Relaxed point defects in Ag2HgSnS4 (Pmn21)

Each is one defect in a periodic cell, named by the atoms that it adds and removes. Nearby atoms may have rearranged, and its site needn't be the most stable one. Unless it was free, the lattice is the bulk crystal's, which may come from another functional.

Au in place of one Hg atom (Ag12AuHg5S24Sn6, charge -1), loosely relaxed in r2SCAN:
48
Lattice="0 7.2208 -6.7958 8.0666 0 -6.7958 -8.0666 -7.2208 -6.7958" pbc="T T T"
Ag -1.855 -1.274 -16.967
S 1.944 1.165 -16.196
S -1.964 1.171 -16.138
S 0.003 -2.613 -15.959
Ag 2.035 1.346 -13.698
Ag -2.09 1.145 -13.588
Sn -3.989 -2.382 -13.514
Sn 4.046 4.822 -13.534
Au 0.252 -2.474 -12.937
S -2 -1.257 -12.791
S -5.967 -1.149 -12.754
S 2.134 -1.055 -12.779
S 4.044 2.567 -12.696
S 5.989 6.017 -12.728
S -0.099 -4.843 -12.574
S -0.033 2.296 -12.548
Ag -1.973 -1.228 -10.277
Ag 1.974 -1.244 -10.257
Sn -0.024 -4.849 -10.167
Ag -6.189 -1.329 -10.223
Hg -4.061 2.541 -10.167
Ag 1.988 5.987 -10.216
Hg -4.046 -4.685 -10.107
Sn -0.004 2.397 -10.129
Hg 4.048 2.56 -10.079
S -6.137 -6.033 -9.366
S -1.964 1.193 -9.362
S 1.948 1.184 -9.356
S 6.126 1.181 -9.389
S -0.007 -2.58 -9.301
S -0.003 4.658 -9.304
S -4.025 -2.296 -9.179
S 4.027 -2.316 -9.162
S 4.048 4.926 -9.153
Ag 5.988 1.182 -6.862
Ag -6.138 -5.93 -6.832
Sn -4.061 -2.382 -6.754
Ag -2.072 1.191 -6.833
Ag 2.048 1.23 -6.824
Hg 0.004 -2.565 -6.738
Hg 0.055 4.687 -6.677
S -4.05 -4.664 -5.954
S -2.075 -1.215 -5.96
S 2.087 -1.197 -5.957
S 4.031 2.558 -5.916
S -0.021 2.301 -5.778
Ag -1.968 -1.238 -3.432
Sn -0.003 2.466 -3.345

Au in place of one Hg atom (Ag12AuHg5S24Sn6, atomic moments summing to 0.8 μB), loosely relaxed in r2SCAN:
48
Lattice="0 7.2208 -6.7958 8.0666 0 -6.7958 -8.0666 -7.2208 -6.7958" pbc="T T T"
Ag -1.814 -1.328 -16.988
S -1.948 1.195 -16.227
S 1.955 1.171 -16.111
S -0.002 -2.611 -15.818
Ag -1.99 1.324 -13.737
Sn -4.128 -2.374 -13.522
Ag 2.08 1.12 -13.547
Sn 3.999 4.815 -13.512
Au -0.682 -2.81 -13.167
S 1.953 -1.295 -12.828
S -2.2 -1.055 -12.788
S -6.079 -1.204 -12.677
S 4.031 2.549 -12.684
S 5.948 6.032 -12.697
S 0.156 -4.921 -12.583
S 0.033 2.307 -12.547
Ag -1.895 -1.298 -10.287
Ag 2.059 -1.235 -10.348
Ag 1.99 5.971 -10.244
Sn 0.032 -4.816 -10.144
Hg -4.088 -4.642 -10.098
Ag -6.193 -1.314 -10.127
Sn -0.005 2.392 -10.125
Hg -4.049 2.516 -10.112
Hg 4.011 2.569 -10.069
S -6.123 -6.038 -9.36
S -1.944 1.155 -9.352
S 0.069 -2.544 -9.306
S 1.946 1.179 -9.332
S 6.089 1.192 -9.304
S -0.014 4.67 -9.313
S -3.994 -2.263 -9.179
S 4.027 -2.321 -9.14
S 4.045 4.963 -9.145
Ag -5.876 -6.05 -6.855
Ag -2.048 1.23 -6.82
Ag 6.109 1.241 -6.761
Ag 2.044 1.256 -6.807
Hg -0.052 -2.545 -6.698
Sn -4.101 -2.365 -6.731
Hg -0.068 4.647 -6.731
S 2.046 -1.181 -5.964
S -3.965 -4.646 -5.919
S -2.116 -1.187 -5.945
S 4.05 2.577 -5.916
S -0.012 2.319 -5.695
Ag -1.995 -1.222 -3.416
Sn -0.032 2.437 -3.264

Au in place of one Hg atom (Ag12AuHg5S24Sn6, charge +1), loosely relaxed in r2SCAN+rVV10:
48
Lattice="0 7.174 -6.7723 8.0028 0 -6.7723 -8.0028 -7.174 -6.7723" pbc="T T T"
Ag -1.976 -1.167 -16.869
S -0.004 -2.504 -16.088
S -1.931 1.219 -16.059
S 1.935 1.182 -16.026
Au 0.369 -2.647 -13.756
Sn -3.938 -2.345 -13.459
Ag -2.019 1.054 -13.523
Ag 2.041 1.132 -13.485
Sn 4 4.79 -13.474
S -1.908 -1.313 -12.749
S -5.938 -1.159 -12.685
S 4.002 2.51 -12.656
S 2.028 -1.27 -12.647
S 5.964 5.968 -12.645
S -0.047 -4.687 -12.515
S -0.024 2.261 -12.5
Ag -1.991 -1.181 -10.278
Ag -6.025 -1.206 -10.178
Ag 1.952 -1.223 -10.162
Sn 0.018 -4.748 -10.083
Hg -4.017 -4.647 -10.097
Sn -0.001 2.371 -10.082
Hg -4.006 2.515 -10.101
Hg 3.986 2.53 -10.071
Ag 1.963 5.961 -10.148
S -0.031 -2.487 -9.252
S -1.944 1.168 -9.285
S 1.947 1.166 -9.28
S -0.012 4.643 -9.274
S -6.045 -6.001 -9.241
S 6.085 1.237 -9.249
S -3.98 -2.277 -9.124
S 4.014 -2.294 -9.119
S 4.01 4.888 -9.118
Ag -2.046 1.138 -6.774
Ag 2.064 1.21 -6.766
Ag -6.071 -5.916 -6.694
Hg 0.028 -2.558 -6.694
Sn -3.986 -2.411 -6.7
Ag 6.039 1.162 -6.713
Hg 0.041 4.626 -6.701
S -3.976 -4.692 -5.904
S -2.052 -1.219 -5.869
S 2.061 -1.177 -5.89
S 4.023 2.538 -5.899
S -0.016 2.265 -5.75
Ag -1.968 -1.135 -3.35
Sn 0.047 2.373 -3.338

Au in place of one Hg atom (Ag12AuHg5S24Sn6, charge -1), loosely relaxed in r2SCAN+rVV10:
48
Lattice="0 7.174 -6.7723 8.0028 0 -6.7723 -8.0028 -7.174 -6.7723" pbc="T T T"
Ag -1.799 -1.276 -16.906
S 1.935 1.136 -16.15
S -1.953 1.156 -16.082
S 0.012 -2.606 -15.845
Ag 2.019 1.376 -13.68
Ag -2.098 1.13 -13.556
Sn -3.961 -2.357 -13.464
Sn 4.009 4.798 -13.481
Au 0.289 -2.485 -12.905
S -1.966 -1.251 -12.755
S -5.929 -1.119 -12.705
S 2.121 -1.012 -12.747
S 5.942 5.99 -12.663
S 4.008 2.553 -12.635
S -0.122 -4.827 -12.536
S -0.046 2.261 -12.502
Ag -1.922 -1.22 -10.262
Ag 1.975 -1.245 -10.251
Ag -6.154 -1.35 -10.203
Ag 1.967 5.923 -10.199
Sn -0.022 -4.821 -10.136
Hg -4.023 -4.649 -10.06
Sn -0.005 2.375 -10.089
Hg -4.036 2.54 -10.126
Hg 4.003 2.556 -10.027
S 6.066 1.162 -9.354
S -6.085 -6.017 -9.329
S 0.01 -2.559 -9.269
S -1.959 1.175 -9.326
S 1.937 1.158 -9.315
S -0.002 4.626 -9.252
S -3.98 -2.263 -9.159
S 4.01 -2.282 -9.127
S 4.028 4.916 -9.12
Ag 5.904 1.167 -6.852
Ag -6.094 -5.873 -6.819
Ag -2.076 1.186 -6.818
Ag 2.021 1.242 -6.803
Hg 0.007 -2.569 -6.719
Sn -4.028 -2.357 -6.74
Hg 0.051 4.656 -6.637
S -4.023 -4.629 -5.929
S -2.046 -1.2 -5.945
S 2.055 -1.172 -5.936
S 3.989 2.545 -5.884
S -0.037 2.282 -5.743
Ag -1.925 -1.234 -3.444
Sn -0.004 2.444 -3.317

Au in place of one Hg atom (Ag12AuHg5S24Sn6, atomic moments summing to 0.8 μB), loosely relaxed in r2SCAN+rVV10:
48
Lattice="0 7.174 -6.7723 8.0028 0 -6.7723 -8.0028 -7.174 -6.7723" pbc="T T T"
Ag -1.969 -1.182 -16.893
S 0.006 -2.516 -16.088
S -1.923 1.211 -16.07
S 1.943 1.177 -16.053
Au 0.386 -2.64 -13.735
Sn -3.934 -2.352 -13.452
Ag -2.034 1.064 -13.54
Ag 2.044 1.153 -13.53
Sn 4.006 4.785 -13.467
S -1.915 -1.306 -12.761
S -5.929 -1.152 -12.708
S 5.962 5.973 -12.658
S 2.049 -1.239 -12.647
S 4.003 2.517 -12.641
S -0.039 -4.713 -12.519
S -0.014 2.252 -12.495
Ag -1.953 -1.21 -10.293
Ag -6.004 -1.215 -10.206
Ag 1.971 -1.247 -10.159
Ag 1.965 5.947 -10.167
Sn 0.018 -4.758 -10.099
Hg -4.005 -4.632 -10.079
Sn 0.005 2.368 -10.081
Hg -3.996 2.517 -10.096
Hg 4.007 2.535 -10.05
S -6.043 -6.006 -9.269
S -1.934 1.157 -9.298
S 1.954 1.162 -9.296
S 6.09 1.21 -9.258
S -0.002 4.628 -9.256
S -0.016 -2.506 -9.246
S -3.968 -2.265 -9.115
S 4.029 -2.297 -9.108
S 4.006 4.89 -9.109
Ag -2.066 1.152 -6.792
Ag 2.049 1.213 -6.79
Ag -6.054 -5.9 -6.736
Hg 0.019 -2.574 -6.682
Sn -3.988 -2.403 -6.695
Ag 6.009 1.185 -6.722
Hg 0.047 4.615 -6.668
S -3.968 -4.678 -5.899
S -2.045 -1.212 -5.883
S 2.063 -1.179 -5.906
S 4.004 2.539 -5.885
S -0.021 2.253 -5.742
Ag -1.94 -1.168 -3.37
Sn 0.038 2.379 -3.329
